Relaxed structures: ScZn3GaO6

One point defect at a time was put into ScZn3GaO6: Zn vacancy (site 3 of 3); Ga-on-Zn antisite (site 3 of 3). The perfect cell has 33 atoms. Its lattice was held, and the atoms relaxed.

A neutral Zn vacancy (site 3 of 3) in ScZn3GaO6 (R3m), 33-atom cell, spin-polarized, relaxed in r2SCAN:
32
Lattice="0 -5.6399 0 -4.8843 2.82 0 1.6281 -0.94 -13.7556" pbc="T T T"
O -0.001 -3.779 -11.838
O -3.24 -3.75 -11.838
O -1.643 -0.932 -11.838
Sc -1.591 -2.799 -10.791
Sc -3.293 0.021 -10.792
Sc 0 -0.042 -10.791
O 0.001 -1.881 -9.886
O -3.256 -1.88 -9.789
O -1.628 0.94 -9.789
Zn -3.257 -1.879 -7.886
Zn -1.629 0.94 -7.886
O -0.001 -5.321 -7.112
O -1.904 -2.979 -7.112
O -2.981 -0.159 -7.112
Zn -1.627 -2.82 -5.22
Zn -3.257 0 -5.219
Zn 0 -0.001 -5.22
O -3.256 -1.88 -4.572
O 0 -1.88 -4.622
O -1.628 0.94 -4.572
O -1.621 -2.817 -2.63
Ga -3.256 -1.88 -2.61
Ga 0 -1.88 -2.608
O -3.264 0.005 -2.63
O 0.001 -0.008 -2.63
Ga -1.628 0.939 -2.61
O -3.254 -1.879 -0.655
O -1.628 0.937 -0.655
O -0.002 -1.879 -0.647
Zn -4.881 -2.819 -0.007
Zn -1.628 -2.823 -0.007
Zn -3.259 0.002 -0.006

A neutral Zn vacancy (site 3 of 3) in ScZn3GaO6 (R3m), 33-atom cell, spin-polarized, relaxed in PBEsol:
32
Lattice="0 -5.6344 0 -4.8795 2.8172 0 1.6265 -0.9391 -13.7388" pbc="T T T"
Zn -3.25 -3.755 -13.735
Zn 0.001 -3.759 -13.735
Zn -1.631 -0.937 -13.735
O -0.001 -3.776 -11.815
O -3.236 -3.745 -11.815
O -1.644 -0.929 -11.815
Sc -1.588 -2.794 -10.775
Sc -3.293 0.023 -10.776
Sc -0.001 -0.045 -10.775
O -0.001 -1.878 -9.885
O -3.253 -1.877 -9.784
O -1.627 0.939 -9.784
Zn -3.251 -1.878 -7.88
Zn -1.625 0.937 -7.88
O 0.002 -5.32 -7.113
O -1.898 -2.976 -7.113
O -2.98 -0.158 -7.113
Zn 0 -5.634 -5.23
Zn -1.627 -2.818 -5.23
Zn -3.253 0 -5.23
O -3.253 -1.878 -4.571
O 0 -1.878 -4.623
O -1.627 0.939 -4.571
O -1.62 -2.814 -2.62
Ga -3.252 -1.878 -2.606
Ga -0.001 -1.878 -2.609
O -3.26 0.004 -2.62
O 0.001 -0.007 -2.62
Ga -1.627 0.938 -2.606
O -3.251 -1.877 -0.64
O -0.003 -1.877 -0.635
O -1.627 0.936 -0.64

A neutral Ga-on-Zn antisite (site 3 of 3) in ScZn3GaO6 (R3m), 33-atom cell, relaxed in r2SCAN:
33
Lattice="0 -5.6399 0 -4.8843 2.82 0 1.6281 -0.94 -13.7556" pbc="T T T"
O 0 -3.746 -11.796
O -1.617 -0.947 -11.796
O -3.268 1.873 -11.796
Sc 0 -5.615 -10.814
Sc -1.65 -2.832 -10.814
Sc -3.235 -0.012 -10.814
O -3.256 -1.88 -9.788
O -1.628 0.94 -9.788
O 0 -1.88 -9.711
Zn -3.256 -1.88 -7.823
Ga 0 -1.88 -7.84
Zn -1.628 0.94 -7.823
O -1.548 -2.774 -7.253
O 0 -0.092 -7.253
O -3.335 0.046 -7.253
Zn -1.625 -2.818 -5.205
Zn -3.259 0.001 -5.205
Zn 0 -0.003 -5.205
O -3.256 -1.88 -4.622
O 0 -1.88 -4.604
O -1.628 0.94 -4.622
O -0.001 -5.639 -2.614
Ga -1.628 -4.699 -2.611
O -1.63 -2.82 -2.614
Ga -3.257 -1.88 -2.611
Ga 0.001 -1.88 -2.608
O -3.254 -0.001 -2.614
O -1.628 -4.698 -0.616
O -3.258 -1.881 -0.616
O 0.002 -1.881 -0.616
Zn -1.629 -2.817 -0.023
Zn -3.253 -0.002 -0.023
Zn -0.003 -0.001 -0.023

A neutral Ga-on-Zn antisite (site 3 of 3) in ScZn3GaO6 (R3m), 33-atom cell, relaxed in PBEsol:
33
Lattice="0 -5.6344 0 -4.8795 2.8172 0 1.6265 -0.9391 -13.7388" pbc="T T T"
O 0 -3.742 -11.772
O -1.615 -0.946 -11.772
O -3.265 1.871 -11.772
Sc 0 -5.608 -10.801
Sc -1.649 -2.83 -10.801
Sc -3.231 -0.013 -10.801
O -3.253 -1.878 -9.785
O -1.627 0.939 -9.785
O 0 -1.878 -9.709
Zn -3.253 -1.878 -7.825
Ga 0 -1.878 -7.835
Zn -1.626 0.939 -7.825
O -1.555 -2.776 -7.246
O 0 -0.083 -7.246
O -3.324 0.041 -7.246
Zn -1.624 -2.816 -5.203
Zn -3.255 0.001 -5.204
Zn 0 -0.003 -5.203
O -3.253 -1.878 -4.623
O 0 -1.878 -4.606
O -1.626 0.939 -4.623
O -0.001 -5.633 -2.611
Ga -1.626 -4.695 -2.606
O -1.628 -2.817 -2.611
Ga -3.254 -1.878 -2.606
Ga 0.001 -1.878 -2.602
O -3.251 -0.001 -2.611
O -1.627 -4.693 -0.605
O -3.255 -1.879 -0.605
O 0.002 -1.879 -0.605
Zn -1.627 -2.815 -0.011
Zn -3.25 -0.002 -0.011
Zn -0.003 -0.001 -0.011
